Relaxed structures: P63/mmc NiSb(10-10) on P4/mmm MnAl(001)

3 cells of NiSb(10-10) on 8 of MnAl(001), with [1-210] along [110]; the film is strained by +3.1% and +0.8% in the plane and −1.6% along its normal. The learned potential PET-MAD placed the film on the substrate, for up to three pairs of terminations. DFT then relaxed up to 6 Å on each side of the interface, with the rest of the substrate held and the rest of the film rigid, and the same atoms of each slab alone.

The interface (32 Al, 32 Mn, 24 Ni and 24 Sb atoms), relaxed in r2SCAN+rVV10:
112
Lattice="2.7903 2.7903 0 -11.1614 11.1614 0 0 0 40.32" pbc="T T F"
Al -1.395 1.395 7.146
Al 1.395 1.395 7.146
Al -4.186 4.186 7.146
Al -1.395 4.186 7.146
Al -6.976 6.976 7.146
Al -4.186 6.976 7.146
Al -9.766 9.766 7.146
Al -6.976 9.766 7.146
Mn 0 0 8.907
Mn -2.79 2.79 8.907
Mn 0 2.79 8.907
Mn -5.581 5.581 8.907
Mn -2.79 5.581 8.907
Mn -8.371 8.371 8.907
Mn -5.581 8.371 8.907
Mn -8.371 11.161 8.907
Al -1.395 1.395 10.667
Al 1.395 1.395 10.667
Al -4.186 4.186 10.667
Al -1.395 4.186 10.667
Al -6.976 6.976 10.667
Al -4.186 6.976 10.667
Al -9.766 9.766 10.667
Al -6.976 9.766 10.667
Mn 0 0 12.427
Mn -2.79 2.79 12.427
Mn 0 2.79 12.427
Mn -5.581 5.581 12.427
Mn -2.79 5.581 12.427
Mn -8.371 8.371 12.427
Mn -5.581 8.371 12.427
Mn -8.371 11.161 12.427
Al -1.395 1.395 14.187
Al 1.395 1.395 14.187
Al -4.186 4.186 14.187
Al -1.395 4.186 14.187
Al -6.976 6.976 14.187
Al -4.186 6.976 14.187
Al -9.766 9.766 14.187
Al -6.976 9.766 14.187
Mn -5.585 8.377 15.929
Mn -8.365 11.156 15.929
Mn -2.791 2.79 15.981
Mn -0.017 2.807 15.996
Mn 2.788 2.792 15.973
Mn -2.774 5.564 15.997
Mn -2.789 8.368 15.973
Mn -5.581 11.161 15.952
Al -7.001 7.001 17.729
Al -4.199 6.988 17.726
Al -9.741 9.741 17.728
Al -6.976 9.767 17.732
Al -9.754 12.544 17.724
Al 1.383 4.197 17.786
Al -1.384 6.964 17.787
Al -1.396 4.185 17.852
Mn -2.864 8.442 19.427
Mn -8.3 13.879 19.423
Mn 0.05 2.741 19.571
Mn -2.839 5.63 19.572
Mn -5.537 8.329 19.635
Mn -8.372 8.372 19.572
Mn -8.414 11.206 19.634
Mn -0.004 5.576 19.773
Ni -6.984 6.985 21.112
Ni -9.759 9.76 21.112
Sb 1.71 3.868 21.406
Sb -1.71 7.288 21.405
Sb -6.976 9.768 21.571
Ni -4.256 7.042 22.098
Ni -9.699 12.485 22.101
Ni -0.501 3.289 22.403
Ni -2.288 5.076 22.402
Sb -3.665 9.24 23.45
Sb 0 5.578 23.501
Sb -7.498 13.074 23.452
Sb 0.507 2.279 24.522
Sb -3.298 6.085 24.521
Sb -6.976 9.762 24.591
Ni -4.647 10.223 25.605
Ni -6.514 12.091 25.607
Ni 2.767 2.81 25.657
Ni 0.93 4.646 25.694
Ni -0.931 6.508 25.693
Ni -2.768 8.344 25.656
Sb -1.396 4.182 26.757
Sb -5.116 7.902 26.757
Sb -8.837 11.623 26.757
Sb 1.86 3.716 27.897
Sb -1.861 7.436 27.897
Sb -5.581 11.156 27.897
Ni 1.385 1.397 28.988
Ni -0.456 3.244 28.987
Ni -2.336 5.118 28.988
Ni -4.177 6.964 28.987
Ni -6.056 8.838 28.988
Ni -7.897 10.684 28.987
Sb 0 5.576 30.014
Sb -3.72 9.296 30.014
Sb -7.441 13.017 30.014
Sb 0.462 2.317 31.329
Sb -3.258 6.037 31.329
Sb -6.979 9.758 31.329
Ni 0.897 4.674 32.192
Ni -0.901 6.471 32.193
Ni -2.823 8.394 32.192
Ni -4.622 10.191 32.193
Ni -6.543 12.115 32.192
Ni -8.342 13.912 32.193
Sb -1.396 4.178 33.319
Sb -5.116 7.898 33.319
Sb -8.837 11.618 33.319

The strained slab of P63/mmc NiSb(10-10) alone (24 Ni and 24 Sb atoms), relaxed in r2SCAN+rVV10:
48
Lattice="2.7903 2.7903 0 -11.1614 11.1614 0 0 0 25.6" pbc="T T F"
Sb 1.844 3.735 6.761
Sb -1.877 7.456 6.761
Sb -5.597 11.176 6.761
Ni 1.347 1.441 7.911
Ni -0.45 3.238 7.913
Ni -2.373 5.161 7.911
Ni -4.171 6.958 7.913
Ni -6.094 8.882 7.911
Ni -7.891 10.679 7.913
Sb -0.017 5.595 8.781
Sb -3.737 9.315 8.781
Sb -7.458 13.036 8.781
Sb 0.449 2.341 10.101
Sb -3.271 6.061 10.101
Sb -6.992 9.781 10.101
Ni -0.008 0.007 11.142
Ni -1.884 1.884 11.144
Ni -3.728 3.728 11.142
Ni -5.604 5.604 11.144
Ni -7.448 7.448 11.142
Ni -9.325 9.325 11.144
Sb -1.411 4.202 12.23
Sb -5.131 7.922 12.23
Sb -8.852 11.642 12.23
Sb 1.845 3.735 13.369
Sb -1.876 7.455 13.369
Sb -5.596 11.176 13.369
Ni 1.369 1.417 14.46
Ni -0.471 3.263 14.46
Ni -2.351 5.138 14.46
Ni -4.192 6.984 14.46
Ni -6.071 8.858 14.46
Ni -7.912 10.704 14.46
Sb -0.015 5.595 15.486
Sb -3.736 9.316 15.486
Sb -7.456 13.036 15.486
Sb 0.447 2.337 16.801
Sb -3.274 6.057 16.801
Sb -6.994 9.777 16.801
Ni 0.882 4.693 17.664
Ni -0.917 6.49 17.665
Ni -2.838 8.414 17.664
Ni -4.637 10.211 17.665
Ni -6.559 12.134 17.664
Ni -8.357 13.931 17.665
Sb -1.411 4.197 18.791
Sb -5.131 7.918 18.791
Sb -8.852 11.638 18.791
